Relaxed point defects in Bi2S3 (Pnma)

Each is one defect in a periodic cell, named by the atoms that it adds and removes. Nearby atoms may have rearranged, and its site needn't be the most stable one. Unless it was free, the lattice is the bulk crystal's, which may come from another functional.

P in place of one S atom (Bi24PS35, charge +1), loosely relaxed in r2SCAN+rVV10:
60
Lattice="0 0 11.0757 11.3604 0 0 0 11.962 0" pbc="T T T"
Bi 7.535 3.016 0.327
Bi 7.568 6.948 0.344
Bi 7.524 10.893 0.306
S 1.49 10.946 0.529
S 1.391 3.008 0.632
S 1.401 6.967 0.619
S 5.14 10.938 1.414
S 5.148 2.986 1.478
S 5.115 7.022 1.461
Bi 0.252 0.972 1.892
Bi 0.112 4.982 1.943
Bi 0.193 8.994 1.9
S 8.116 0.97 2.12
S 8.086 4.964 2.183
S 8.131 8.971 2.151
S 2.512 0.999 3.423
Bi 5.844 0.976 3.359
S 2.415 4.982 3.393
S 2.469 8.976 3.377
Bi 5.844 8.936 3.608
Bi 5.799 4.93 3.73
S 10.798 2.984 4.051
S 10.82 7.01 4.082
S 10.791 10.982 4.069
S 7.068 6.964 4.937
S 7.069 10.981 4.877
S 6.892 2.885 4.98
Bi 1.803 3.001 5.176
Bi 1.854 6.969 5.152
Bi 1.833 10.967 5.159
Bi 9.505 1.03 5.824
Bi 9.527 5.023 5.878
Bi 9.571 8.988 5.859
S 4.27 4.94 6.213
S 4.319 8.901 6.216
P 3.905 0.651 6.788
S 0.504 1.027 6.913
S 0.558 5 6.931
S 0.582 8.984 6.967
Bi 5.804 10.846 7.256
Bi 5.544 6.908 7.482
Bi 5.457 2.864 7.587
S 8.908 3.013 7.639
S 8.956 10.998 7.63
S 8.956 6.994 7.655
S 3.179 11.587 8.517
S 3.204 3.094 9.02
S 3.27 6.949 8.995
Bi 11.166 3.01 9.113
Bi 11.229 7.012 9.118
Bi 11.225 11.014 9.106
S 6.259 1.014 9.688
S 6.243 4.978 9.744
S 6.259 8.903 9.722
S 9.962 5.029 10.443
S 9.986 9.013 10.428
S 9.981 1.026 10.461
Bi 3.859 1.08 10.736
Bi 3.819 4.981 10.782
Bi 3.94 8.767 10.91

P in place of one S atom (Bi24PS35, charge +3), relaxed in r2SCAN+rVV10:
60
Lattice="0 0 11.0757 11.3604 0 0 0 11.962 0" pbc="T T T"
Bi 7.482 3.023 0.303
Bi 7.498 10.903 0.29
Bi 7.529 6.956 0.355
S 1.431 3.059 0.684
S 1.435 6.98 0.71
S 1.455 10.89 0.699
S 5.121 3.017 1.439
S 5.131 10.92 1.43
S 5.157 6.966 1.464
Bi 0.28 1.001 1.943
Bi 0.072 5.016 1.9
Bi 0.077 8.945 1.908
S 7.999 0.977 2.031
S 8.169 4.961 2.133
S 8.186 8.965 2.122
S 2.533 1.005 3.418
S 2.388 5.006 3.455
S 2.396 8.947 3.454
Bi 5.663 0.995 3.554
Bi 5.893 5.024 3.585
Bi 5.919 8.955 3.585
S 10.859 3.042 4.118
S 10.865 10.937 4.134
S 10.756 6.999 4.296
Bi 9.117 1.02 4.665
S 7.026 2.95 4.93
S 7.116 6.988 4.95
S 7.052 11.018 4.932
Bi 1.951 3.083 5.16
Bi 1.969 10.873 5.159
Bi 1.852 6.983 5.329
Bi 9.616 8.969 5.949
Bi 9.59 5.05 5.952
S 4.31 4.915 6.142
S 4.315 8.973 6.143
S 4.251 0.958 6.188
S 0.599 4.95 7.022
S 0.622 9.037 7.021
P 10.076 1.045 7.181
Bi 5.497 2.936 7.5
Bi 5.519 6.95 7.457
Bi 5.508 10.957 7.496
S 9.004 6.998 7.739
S 9.01 2.765 7.836
S 9.06 11.256 7.841
S 3.227 6.967 8.923
S 3.234 2.97 8.961
S 3.253 10.959 8.964
Bi 11.332 6.987 9.151
Bi 11.314 2.969 9.336
Bi 11.345 11.016 9.356
S 6.25 0.982 9.643
S 6.264 4.991 9.616
S 6.269 8.93 9.61
S 10.041 9.007 10.447
S 10.035 5.025 10.462
S 10.048 1.02 10.641
Bi 3.905 0.978 10.748
Bi 3.873 4.977 10.708
Bi 3.886 8.94 10.714

P in place of one S atom (Bi24PS35, atomic moments summing to 0.6 μB), loosely relaxed in r2SCAN+rVV10:
60
Lattice="0 0 11.0757 11.3604 0 0 0 11.962 0" pbc="T T T"
Bi 7.512 2.994 0.348
Bi 7.523 7.001 0.334
Bi 7.504 10.968 0.347
S 1.392 2.975 0.611
S 1.4 6.996 0.64
S 1.393 10.949 0.65
S 5.122 2.992 1.425
S 5.119 6.98 1.398
S 5.114 10.974 1.424
Bi 0.126 8.979 1.931
Bi 0.149 0.99 1.951
Bi 0.171 4.98 1.966
S 8.128 0.993 2.132
S 8.131 4.991 2.119
S 8.109 8.972 2.136
S 2.431 0.992 3.409
S 2.439 4.996 3.395
S 2.423 8.945 3.401
Bi 5.847 1.018 3.595
Bi 5.829 5.01 3.595
Bi 5.82 8.986 3.604
S 10.804 3.002 4.109
S 10.798 6.976 4.117
S 10.81 10.986 4.143
S 7.053 3.037 4.889
S 7.065 7 4.898
S 7.052 10.965 4.898
Bi 1.813 2.926 5.242
Bi 1.838 6.948 5.168
Bi 1.854 10.969 5.197
Bi 9.501 1.031 5.91
Bi 9.532 5.012 5.881
Bi 9.534 8.993 5.9
S 4.308 0.966 6.148
S 4.299 4.976 6.155
S 4.299 8.94 6.165
P 0.589 0.979 6.996
S 0.554 4.96 6.967
S 0.568 8.993 6.965
Bi 5.517 2.977 7.466
Bi 5.537 6.956 7.46
Bi 5.531 10.939 7.465
S 8.908 3.02 7.681
S 8.946 6.987 7.671
S 8.929 10.964 7.683
S 3.234 2.992 8.92
S 3.247 6.976 8.929
S 3.236 10.962 8.93
Bi 11.177 2.963 9.126
Bi 11.231 10.986 9.123
Bi 11.219 6.991 9.161
S 6.242 0.992 9.625
S 6.25 4.97 9.625
S 6.243 8.974 9.632
S 9.996 4.988 10.448
S 9.962 1.006 10.452
S 9.953 8.94 10.466
Bi 3.857 0.993 10.707
Bi 3.869 4.989 10.716
Bi 3.853 8.959 10.716

P in place of one S atom (Bi24PS35, charge +2, atomic moments summing to 0.6 μB), loosely relaxed in r2SCAN+rVV10:
60
Lattice="0 0 11.0757 11.3604 0 0 0 11.962 0" pbc="T T T"
Bi 7.556 2.986 0.304
Bi 7.518 10.913 0.285
Bi 7.581 6.984 0.366
S 1.405 3.009 0.633
S 1.411 6.963 0.619
S 1.484 10.947 0.56
S 5.139 2.969 1.432
S 5.101 7.014 1.399
S 5.135 10.939 1.408
Bi 0.256 0.982 1.906
Bi 0.117 4.989 1.943
Bi 0.188 8.991 1.893
S 8.122 0.968 2.113
S 8.12 8.956 2.139
S 8.07 4.964 2.157
Bi 5.847 0.99 3.36
S 2.42 4.991 3.401
S 2.471 8.97 3.388
S 2.537 1.008 3.454
Bi 5.812 8.924 3.583
Bi 5.805 4.925 3.716
S 10.791 2.994 4.064
S 10.813 7.007 4.094
S 10.79 10.984 4.07
S 7.062 10.967 4.848
S 7.055 6.955 4.913
S 6.885 2.89 4.981
Bi 1.81 10.942 5.135
Bi 1.788 3.026 5.177
Bi 1.839 6.965 5.164
Bi 9.508 1.051 5.846
Bi 9.521 5.035 5.889
Bi 9.586 8.989 5.873
S 4.279 4.956 6.214
S 4.328 8.908 6.216
S 0.507 1.031 6.935
S 0.547 5.002 6.949
P 3.876 0.508 6.978
S 0.595 8.998 6.978
Bi 5.899 10.76 7.245
Bi 5.562 6.925 7.468
S 8.971 11.006 7.642
Bi 5.456 2.998 7.66
S 8.892 3.019 7.658
S 8.948 7.006 7.662
S 3.11 11.474 8.626
S 3.173 3.062 9.015
S 3.269 6.949 8.969
Bi 11.166 3.018 9.116
Bi 11.223 7.006 9.131
Bi 11.231 11.022 9.13
S 6.243 1.006 9.683
S 6.208 4.897 9.651
S 6.263 8.914 9.692
S 9.987 9.007 10.448
S 9.986 1.033 10.488
S 9.957 5.032 10.455
Bi 3.871 1.099 10.816
Bi 3.776 4.994 10.755
Bi 3.933 8.79 10.861

P in place of one S atom (Bi48PS71, charge -1), relaxed in r2SCAN+rVV10:
120
Lattice="-11.3604 0 11.0757 11.3604 0 11.0757 0 11.962 11.0757" pbc="T T T"
Bi 0.085 1.001 1.926
S 2.376 0.993 3.369
S -0.58 2.981 4.106
Bi 1.839 2.954 5.194
Bi -1.846 0.998 5.878
P 4.187 0.993 6.084
S 0.551 0.996 6.944
S 0.553 4.981 6.966
S -2.438 2.99 7.675
S 3.229 2.996 8.955
Bi -0.146 2.987 9.144
Bi -0.153 6.969 9.148
S -5.137 0.996 9.667
S 6.222 0.995 9.666
S -5.136 4.986 9.652
S -1.378 0.993 10.425
S -1.393 4.977 10.446
S -1.395 8.969 10.444
Bi -7.524 0.995 10.744
Bi 3.829 0.995 10.727
Bi 3.834 4.987 10.732
Bi 7.485 2.994 11.422
Bi -3.868 6.982 11.425
Bi -3.846 2.964 11.481
S 1.356 2.989 11.716
S 1.365 6.98 11.714
S 1.354 10.971 11.709
S -6.256 2.994 12.516
S 5.104 2.994 12.514
S 5.111 6.995 12.528
Bi 0.086 1 13.006
Bi 0.129 4.99 13.012
Bi 0.13 8.981 13.018
S -3.199 0.997 13.228
S 8.091 0.995 13.21
S -3.249 4.976 13.231
S 8.101 4.983 13.218
S -3.26 8.97 13.217
S 2.405 0.993 14.478
S -8.94 4.973 14.472
S 2.42 4.982 14.478
S 2.419 8.974 14.47
Bi 5.81 1.001 14.684
Bi -5.535 4.992 14.685
Bi 5.822 4.993 14.688
Bi -5.539 8.974 14.688
Bi 5.825 8.976 14.683
Bi -5.643 1.003 14.818
S -0.572 2.993 15.191
S -0.571 6.98 15.188
S -0.581 10.973 15.18
S -4.288 2.992 15.984
S 7.048 2.991 15.991
S -4.304 6.979 15.996
S 7.056 6.983 15.996
S -4.313 10.969 15.991
Bi 1.819 2.987 16.259
Bi -9.537 6.958 16.254
Bi 1.823 6.991 16.254
Bi 1.837 10.991 16.266
Bi -1.833 0.997 16.974
Bi -1.839 4.987 16.979
Bi 9.525 4.972 16.966
Bi -1.837 8.983 16.965
S -7.093 4.986 17.237
S 4.266 8.963 17.235
S 4.285 0.993 17.258
S 4.285 4.987 17.257
S -7.076 8.96 17.258
S 0.559 0.996 18.048
S 0.553 4.99 18.048
S 0.552 8.971 18.041
Bi -5.877 2.932 18.48
Bi 5.482 11.011 18.479
Bi 5.518 2.991 18.563
Bi -5.845 6.956 18.567
Bi 5.514 6.987 18.565
Bi -5.842 10.951 18.563
S -2.439 2.992 18.754
S -2.436 6.985 18.755
S 8.924 6.974 18.755
S -2.437 10.967 18.751
S 3.234 2.986 20.028
S -8.133 6.974 20.024
S 3.226 6.981 20.022
S -8.126 10.969 20.027
S 3.228 10.961 20.029
Bi -0.155 2.986 20.216
Bi -0.153 6.975 20.226
Bi -0.145 10.957 20.218
S -5.136 8.967 20.729
S -5.13 5.01 20.772
S 6.23 8.945 20.769
S -1.41 0.995 21.503
S -1.395 4.982 21.52
S -1.391 8.974 21.522
Bi 3.849 4.974 21.816
Bi -7.513 8.979 21.816
Bi 3.833 8.965 21.806
Bi -3.869 6.976 22.503
Bi 7.485 10.962 22.497
Bi -3.844 10.994 22.557
S 1.356 2.987 22.785
S 1.367 6.976 22.791
S 1.356 10.967 22.792
S 5.111 6.962 23.602
S -6.255 10.962 23.591
S 5.104 10.961 23.587
Bi 0.132 4.982 24.097
Bi 0.13 8.972 24.089
S -3.247 8.979 24.307
S 2.42 8.967 25.555
S -0.571 6.973 26.265
S -0.571 10.961 26.267
S -4.287 10.971 27.06
Bi 1.82 10.963 27.336
Bi -1.839 8.97 28.055
S 0.553 8.964 29.124
S -2.439 10.967 29.83
Bi -0.156 10.959 31.29

Pb in place of one Bi atom (Bi23PbS36, charge +1), loosely relaxed in r2SCAN+rVV10:
60
Lattice="0 0 11.0757 11.3604 0 0 0 11.962 0" pbc="T T T"
Bi 7.466 2.982 0.286
Bi 7.511 6.93 0.32
Bi 7.56 10.938 0.269
S 1.413 3.093 0.62
S 1.405 7 0.699
S 1.753 11.226 1.259
S 5.102 2.99 1.422
S 5.133 6.97 1.417
S 5.208 10.92 1.372
Pb 11.119 1.143 1.933
Bi 0.145 5 1.904
S 8.08 0.968 2.082
S 8.106 4.96 2.109
S 8.173 8.945 2.098
Bi 0.136 8.96 2.16
S 2.497 0.328 2.891
S 2.397 5.011 3.463
S 2.448 8.88 3.477
Bi 5.814 0.962 3.556
Bi 5.835 4.98 3.569
Bi 5.908 8.967 3.567
S 10.767 3.064 4.206
S 10.809 7.04 4.159
S 10.77 10.932 4.163
S 7.045 2.973 4.878
S 7.069 6.961 4.923
S 7.053 10.989 4.93
Bi 1.863 6.988 5.247
Bi 1.818 10.892 5.185
Bi 1.739 3.217 5.379
Bi 9.503 1.093 5.899
Bi 9.436 5.009 5.936
Bi 9.508 8.969 5.903
S 4.184 0.964 6.053
S 4.291 8.917 6.146
S 4.277 4.938 6.158
S 0.543 1.029 6.945
S 0.565 4.984 6.956
S 0.545 9.01 7.004
Bi 5.492 2.937 7.414
Bi 5.408 10.954 7.418
Bi 5.517 6.942 7.494
S 8.925 3.035 7.695
S 8.99 6.998 7.734
S 8.922 10.991 7.68
S 3.211 2.964 8.908
S 3.22 6.971 8.938
S 3.147 10.954 8.982
Bi 11.19 11.053 8.951
Bi 11.266 3.04 9.244
Bi 11.278 7.071 9.276
S 6.25 0.971 9.599
S 6.216 4.942 9.6
S 6.243 8.953 9.58
S 9.952 1.056 10.375
S 9.965 5.048 10.47
S 10.158 9.108 10.523
Bi 3.873 0.987 10.695
Bi 3.803 4.938 10.713
Bi 3.894 8.938 10.729

Pb in place of one Bi atom (Bi23PbS36, charge +3), relaxed in r2SCAN+rVV10:
60
Lattice="0 0 11.0757 11.3604 0 0 0 11.962 0" pbc="T T T"
Bi 7.514 3.017 0.186
Bi 7.502 10.899 0.187
Bi 7.535 6.95 0.259
S 1.585 2.921 0.777
S 1.33 6.825 0.776
S 5.162 2.97 1.32
S 5.133 10.939 1.339
S 5.168 6.939 1.377
S 1.993 1.052 1.559
S 7.904 0.949 1.988
Bi 0.026 4.876 2.105
S 8.161 4.942 2.051
S 8.154 8.942 2.057
Pb 10.579 1.103 2.221
Bi 11.288 8.722 2.172
S 2.341 9 3.299
S 2.724 1.13 3.473
S 2.356 4.935 3.458
Bi 5.897 4.958 3.513
Bi 5.882 8.948 3.522
Bi 5.737 0.975 3.614
S 10.76 6.909 4.112
S 10.719 10.939 4.073
S 10.739 3.025 4.324
S 7.076 2.967 4.878
S 7.075 6.969 4.882
S 7.045 10.946 4.922
Bi 1.875 6.961 5.169
Bi 1.728 10.818 5.201
Bi 1.792 3.148 5.401
Bi 9.44 0.976 5.965
Bi 9.431 4.978 6.048
S 4.212 8.89 6.036
Bi 9.413 8.892 5.984
S 4.197 0.939 6.11
S 4.269 4.965 6.067
S 0.512 0.947 6.945
S 0.555 8.981 6.869
S 0.562 5.051 6.953
Bi 5.418 10.891 7.339
Bi 5.487 2.972 7.365
Bi 5.477 6.946 7.391
S 8.93 10.891 7.732
S 8.958 2.955 7.766
S 8.975 7.003 7.814
S 3.22 2.986 8.852
S 3.195 6.952 8.914
S 3.129 10.892 8.958
Bi 11.271 10.944 8.951
Bi 11.266 2.903 9.104
S 6.453 0.94 9.383
Bi 0.013 6.953 9.364
S 6.261 4.952 9.531
S 6.207 8.917 9.579
S 10.132 0.915 10.429
Bi 4.106 0.952 10.5
S 10.093 4.9 10.477
S 10.212 9.045 10.538
Bi 3.886 4.923 10.675
Bi 3.861 8.887 10.704

Pb in place of one Bi atom (Bi23PbS36, charge +2, atomic moments summing to 0.7 μB), relaxed in r2SCAN+rVV10:
60
Lattice="0 0 11.0757 11.3604 0 0 0 11.962 0" pbc="T T T"
Bi 7.543 10.929 0.24
Bi 7.465 3.007 0.269
Bi 7.522 6.938 0.322
S 1.363 3.038 0.656
S 1.385 7.001 0.702
S 5.113 2.986 1.421
S 5.139 6.974 1.409
S 5.202 10.947 1.367
S 1.821 11.481 1.516
Pb 10.984 1.159 1.875
Bi 0.111 5 1.869
S 8.089 0.971 2.063
S 8.118 4.964 2.1
S 8.173 8.957 2.089
Bi 0.093 8.942 2.223
S 2.616 0.466 3.13
S 2.393 5.009 3.411
S 2.437 8.928 3.455
Bi 5.822 0.971 3.59
Bi 5.845 4.979 3.565
Bi 5.9 8.97 3.566
S 10.771 2.986 4.118
S 10.805 7.057 4.104
S 10.793 10.958 4.176
S 7.053 2.986 4.897
S 7.065 6.972 4.914
S 7.054 10.978 4.942
Bi 1.882 6.969 5.19
Bi 1.763 3.183 5.287
Bi 1.813 10.881 5.296
Bi 9.498 1.059 5.893
Bi 9.477 8.95 5.906
Bi 9.439 4.982 5.963
S 4.191 0.971 6.062
S 4.261 4.944 6.13
S 4.266 8.911 6.134
S 0.544 1.023 6.94
S 0.59 4.946 6.885
S 0.522 8.963 6.995
Bi 5.48 2.953 7.42
Bi 5.397 10.947 7.427
Bi 5.501 6.937 7.464
S 8.95 3.025 7.699
S 8.992 6.963 7.715
S 8.923 10.972 7.682
S 3.192 2.983 8.915
S 3.215 6.966 8.945
Bi 11.213 10.99 8.921
S 3.124 10.957 8.996
Bi 11.307 3.027 9.219
Bi 11.313 7.051 9.298
S 6.262 0.972 9.566
S 6.208 4.95 9.603
S 6.228 8.952 9.578
S 9.976 1.026 10.354
S 9.974 5.027 10.445
S 10.15 9.075 10.503
Bi 3.893 1.005 10.691
Bi 3.812 4.944 10.726
Bi 3.888 8.92 10.724

One interstitial N atom (Bi24NS36, charge -3), relaxed in r2SCAN+rVV10:
61
Lattice="0 0 11.0757 11.3604 0 0 0 11.962 0" pbc="T T T"
Bi 7.464 6.992 0.362
Bi 7.473 10.917 0.352
Bi 7.78 2.992 0.539
S 1.488 7.067 0.499
S 1.486 10.865 0.506
S 1.604 3.005 0.642
N 10.074 3.008 0.759
S 5.076 6.992 1.449
S 5.081 2.983 1.518
S 5.089 10.94 1.454
Bi 11.037 1.205 1.733
Bi 11.162 4.765 1.706
Bi 0.217 8.968 1.774
S 8.107 0.913 2.196
S 8.076 5.047 2.205
S 8.131 8.953 2.152
S 2.49 1.024 3.354
S 2.471 4.996 3.358
S 2.429 8.979 3.366
Bi 5.801 8.98 3.647
Bi 5.628 1.021 3.701
Bi 5.66 4.985 3.668
S 10.83 3.005 4.032
S 10.787 6.938 4.084
S 10.787 11.039 4.06
S 7.014 3.005 4.856
S 7.039 6.986 4.896
S 7.033 10.981 4.897
Bi 1.894 3.004 5.063
Bi 1.818 6.925 5.121
Bi 1.818 11.052 5.103
Bi 9.563 9.002 5.702
Bi 9.584 1.011 5.963
Bi 9.583 5.036 5.952
S 4.354 0.977 6.224
S 4.348 4.932 6.225
S 4.302 8.933 6.169
S 0.583 8.994 6.79
S 0.608 1.031 6.963
S 0.602 4.968 6.963
Bi 5.693 2.97 7.546
Bi 5.567 6.967 7.521
Bi 5.582 10.903 7.52
S 9.017 7.067 7.599
S 9.009 10.92 7.582
S 8.873 3.007 7.733
S 3.35 2.967 8.938
S 3.29 6.953 8.923
S 3.292 10.967 8.919
Bi 0.026 7.11 9.033
Bi 0.032 10.861 9.06
S 6.288 0.935 9.632
S 6.282 5.004 9.631
Bi 10.985 2.99 9.735
S 6.24 8.956 9.651
S 9.91 0.559 10.361
S 9.948 5.422 10.354
S 9.998 8.988 10.353
Bi 3.915 1.012 10.762
Bi 3.899 4.896 10.767
Bi 3.717 8.949 10.781

One interstitial N atom (Bi24NS36, charge -1), loosely relaxed in r2SCAN+rVV10:
61
Lattice="0 0 11.0757 11.3604 0 0 0 11.962 0" pbc="T T T"
S 1.635 2.987 0.071
Bi 7.498 2.992 0.322
Bi 7.495 6.984 0.32
Bi 7.499 10.973 0.325
S 1.38 6.934 0.684
S 1.385 10.951 0.689
N 0.702 2.985 1.412
S 5.098 2.992 1.405
S 5.11 6.99 1.415
S 5.113 10.958 1.416
Bi 0.164 8.956 1.946
S 8.072 0.994 2.13
Bi 11.306 1.016 2.081
Bi 11.287 4.943 2.085
S 8.072 4.987 2.12
S 8.131 8.969 2.128
S 2.371 0.98 3.445
S 2.355 5.008 3.445
S 2.41 8.964 3.456
Bi 5.763 1.003 3.593
Bi 5.768 5.02 3.602
Bi 5.863 8.987 3.575
S 10.722 2.985 4.211
S 10.753 10.91 4.247
S 10.759 7.039 4.275
S 7.043 3.014 4.826
S 7.075 6.98 4.9
S 7.06 11.009 4.904
Bi 1.805 2.992 5.188
Bi 1.809 10.965 5.243
Bi 1.823 6.978 5.25
Bi 9.466 0.951 5.98
Bi 9.475 5.04 5.984
Bi 9.541 8.974 6.009
S 4.316 8.941 6.148
S 4.33 0.979 6.167
S 4.332 4.959 6.165
S 0.538 0.987 7
S 0.539 4.994 7.006
S 0.561 8.984 7.084
Bi 5.696 2.971 7.409
Bi 5.543 6.962 7.468
Bi 5.531 10.939 7.461
S 8.774 2.987 7.673
S 8.924 6.963 7.791
S 8.922 10.991 7.792
S 3.367 2.988 8.83
S 3.221 6.986 8.908
S 3.213 10.955 8.912
Bi 11.202 2.994 9.075
Bi 11.273 10.998 9.248
Bi 11.276 6.97 9.262
S 6.305 0.979 9.604
S 6.304 4.99 9.599
S 6.214 8.968 9.645
S 10.03 1.053 10.532
S 10.033 4.954 10.522
S 9.986 8.99 10.488
Bi 3.847 1.029 10.651
Bi 3.844 4.941 10.653
Bi 3.804 8.963 10.73

One interstitial N atom (Bi24NS36, charge +1), loosely relaxed in r2SCAN+rVV10:
61
Lattice="0 0 11.0757 11.3604 0 0 0 11.962 0" pbc="T T T"
Bi 7.554 2.987 0.292
Bi 7.516 6.988 0.321
Bi 7.47 10.948 0.303
S 1.43 6.905 0.628
S 1.305 10.793 0.682
S 1.666 3.122 0.914
S 5.179 2.986 1.367
S 5.131 6.951 1.401
S 5.098 10.957 1.419
N 1.861 1.666 1.795
Bi 11.149 0.711 1.864
Bi 0.094 8.825 1.888
S 8.109 0.984 2.088
Bi 0.11 4.973 2.084
S 8.146 4.964 2.1
S 8.116 8.962 2.108
S 2.716 1.432 3.252
S 2.376 8.905 3.421
S 2.404 5.089 3.501
Bi 5.809 1.017 3.569
Bi 5.871 4.977 3.568
Bi 5.839 8.972 3.577
S 10.857 2.918 4.049
S 10.798 10.957 4.098
S 10.788 6.989 4.253
S 7.075 2.991 4.907
S 7.074 6.986 4.889
S 7.068 10.962 4.895
Bi 1.841 3.061 5.233
Bi 1.804 10.829 5.227
Bi 1.86 6.99 5.271
Bi 9.522 0.988 5.888
Bi 9.505 5.043 5.885
Bi 9.467 8.983 5.895
S 4.233 0.938 6.069
S 4.316 4.955 6.146
S 4.287 8.942 6.13
S 0.574 9.11 6.918
S 0.556 0.982 6.956
S 0.533 4.99 6.988
Bi 5.482 2.951 7.418
Bi 5.499 10.941 7.41
Bi 5.545 6.949 7.472
S 8.978 2.981 7.684
S 8.965 6.991 7.676
S 8.934 10.992 7.697
S 3.211 2.96 8.91
S 3.245 6.957 8.903
S 3.2 10.931 8.919
Bi 11.262 2.999 8.973
Bi 11.249 10.938 9.121
Bi 11.274 6.939 9.24
S 6.3 4.954 9.545
S 6.253 0.957 9.597
S 6.226 8.952 9.61
S 10.061 1.041 10.419
S 9.95 8.943 10.423
S 10.095 4.952 10.473
Bi 3.878 0.933 10.678
Bi 3.925 4.933 10.684
Bi 3.828 8.91 10.694

One interstitial N atom (Bi24NS36, charge +3), loosely relaxed in r2SCAN+rVV10:
61
Lattice="0 0 11.0757 11.3604 0 0 0 11.962 0" pbc="T T T"
Bi 7.463 2.887 0.213
Bi 7.487 7.026 0.23
Bi 7.639 10.923 0.336
S 1.452 2.965 0.581
S 1.453 6.956 0.59
S 1.459 10.931 0.622
S 5.115 2.95 1.389
S 5.137 6.906 1.403
S 5.202 10.96 1.423
N 7.947 4.817 1.784
Bi 0.199 4.96 1.802
Bi 0.216 0.973 1.943
Bi 0.202 8.947 1.965
S 8.191 0.965 2.076
S 8.172 8.911 2.092
S 8.299 4.755 3.256
Bi 5.879 0.884 3.387
S 2.489 1 3.414
S 2.386 4.996 3.438
S 2.478 8.958 3.42
Bi 5.872 8.918 3.512
Bi 5.149 4.989 3.676
S 10.811 2.984 4.079
S 10.805 6.974 4.107
S 10.854 10.959 4.11
S 7.201 3.272 4.499
S 6.999 6.755 4.693
S 7.122 10.922 4.818
Bi 1.799 2.948 5.23
Bi 1.79 7.053 5.245
Bi 1.888 10.97 5.175
Bi 9.572 0.965 5.886
Bi 9.569 8.998 5.869
S 4.485 0.973 6.089
Bi 9.623 5.017 6.098
S 4.431 8.881 6.114
S 4.243 4.885 6.209
S 0.589 1.008 6.954
S 0.583 8.963 6.964
S 0.645 4.977 7.07
Bi 5.663 10.915 7.31
Bi 5.575 6.912 7.492
Bi 5.552 2.905 7.609
S 8.9 2.956 7.69
S 8.915 7.022 7.711
S 8.992 10.965 7.658
S 3.29 2.912 8.912
S 3.291 6.94 8.89
S 3.357 10.898 8.875
Bi 11.189 2.975 9.159
Bi 11.225 6.997 9.173
Bi 11.276 10.967 9.176
S 6.286 0.98 9.649
S 6.259 4.927 9.629
S 6.314 8.849 9.667
S 9.997 0.97 10.464
S 9.963 4.998 10.471
S 10.006 9.01 10.468
Bi 3.846 0.88 10.706
Bi 3.859 4.914 10.713
Bi 3.846 8.898 10.653

One interstitial N atom (Bi24NS36, charge +2, atomic moments summing to 0.7 μB), loosely relaxed in r2SCAN+rVV10:
61
Lattice="0 0 11.0757 11.3604 0 0 0 11.962 0" pbc="T T T"
Bi 7.355 2.999 0.204
Bi 7.446 7.029 0.348
Bi 7.586 10.936 0.311
S 1.444 2.92 0.597
S 1.435 6.905 0.618
S 1.453 10.896 0.638
S 5.015 2.958 1.381
S 5.047 7.01 1.403
S 5.162 11.021 1.406
N 7.448 4.896 1.926
Bi 0.237 0.95 1.988
S 8.171 0.986 2.037
Bi 0.285 4.908 1.95
Bi 0.205 8.917 1.972
S 8.124 8.973 2.126
S 8.472 4.269 2.968
S 2.513 0.937 3.439
Bi 5.904 0.943 3.372
Bi 5.454 5.123 3.388
S 2.466 8.908 3.443
S 2.479 4.933 3.464
Bi 5.826 9.013 3.601
S 10.848 6.922 4.123
S 10.863 10.918 4.122
S 10.961 2.913 4.171
S 7.346 3.28 4.461
S 7.003 6.948 4.747
S 7.132 10.984 4.85
Bi 1.884 10.887 5.21
Bi 1.941 2.885 5.292
Bi 1.837 6.955 5.276
Bi 9.624 0.943 5.909
Bi 9.564 8.943 5.877
Bi 9.643 4.983 5.99
S 4.51 1.028 6.099
S 4.402 4.909 6.111
S 4.378 8.981 6.153
S 0.622 0.969 7.018
S 0.58 8.903 6.974
S 0.648 4.937 7.054
Bi 5.643 6.935 7.328
Bi 5.679 10.977 7.34
Bi 5.536 2.984 7.611
S 8.889 2.945 7.663
S 8.911 6.961 7.675
S 8.997 10.922 7.661
S 3.272 6.985 8.819
S 3.336 10.97 8.848
S 3.259 2.965 8.891
Bi 11.124 2.965 9.197
Bi 11.177 6.93 9.217
Bi 11.269 10.93 9.189
S 6.22 4.999 9.63
S 6.259 1.031 9.661
S 6.313 8.883 9.679
S 9.989 0.929 10.467
S 9.988 8.96 10.483
Bi 3.779 5.016 10.623
S 9.895 4.963 10.552
Bi 3.829 8.965 10.557
Bi 3.818 0.94 10.725

One interstitial Ni atom (Bi24NiS36), relaxed in r2SCAN+rVV10:
61
Lattice="0 0 11.0757 11.3604 0 0 0 11.962 0" pbc="T T T"
Bi 7.49 6.979 0.34
Bi 7.454 2.965 0.378
Bi 7.462 10.99 0.369
S 1.362 2.993 0.605
S 1.369 6.959 0.625
S 1.363 10.933 0.612
S 5.1 6.98 1.442
S 5.05 2.96 1.503
S 5.062 10.984 1.496
Bi 0.092 0.991 1.888
Bi 0.101 4.974 1.918
Bi 0.101 8.963 1.917
Ni 4.238 0.978 2.053
S 8.203 0.99 2.14
S 8.098 4.972 2.122
S 8.099 8.976 2.119
S 2.46 1.004 3.318
S 2.415 4.999 3.364
S 2.421 8.955 3.356
Bi 5.814 5.007 3.612
Bi 5.815 8.967 3.61
Bi 6.055 1.004 3.852
S 10.831 2.971 4.097
S 10.788 6.981 4.1
S 10.827 10.982 4.097
S 7.069 6.992 4.907
S 7.133 3.168 4.995
S 7.138 10.823 4.993
Bi 1.863 3.032 5.146
Bi 1.87 10.927 5.125
Bi 1.826 6.979 5.16
Bi 9.603 1.007 5.925
Bi 9.534 4.99 5.884
Bi 9.541 8.976 5.882
S 4.34 0.976 6.212
S 4.283 4.977 6.155
S 4.283 8.936 6.158
S 0.591 4.985 6.925
S 0.59 8.987 6.933
S 0.618 0.997 6.955
Bi 5.55 3.01 7.495
Bi 5.511 6.959 7.466
Bi 5.546 10.913 7.49
S 8.955 2.996 7.677
S 8.949 6.98 7.654
S 8.957 10.972 7.675
S 3.207 3.096 8.868
S 3.205 10.858 8.871
S 3.233 6.973 8.951
Bi 11.229 3.022 9.136
Bi 11.233 6.99 9.137
Bi 11.227 10.962 9.132
S 6.155 0.989 9.639
S 6.22 4.968 9.671
S 6.227 8.972 9.669
S 9.985 1.023 10.413
S 9.952 5.023 10.425
S 9.954 8.973 10.424
Bi 3.666 0.993 10.531
Bi 3.827 8.956 10.743
Bi 3.825 4.987 10.75
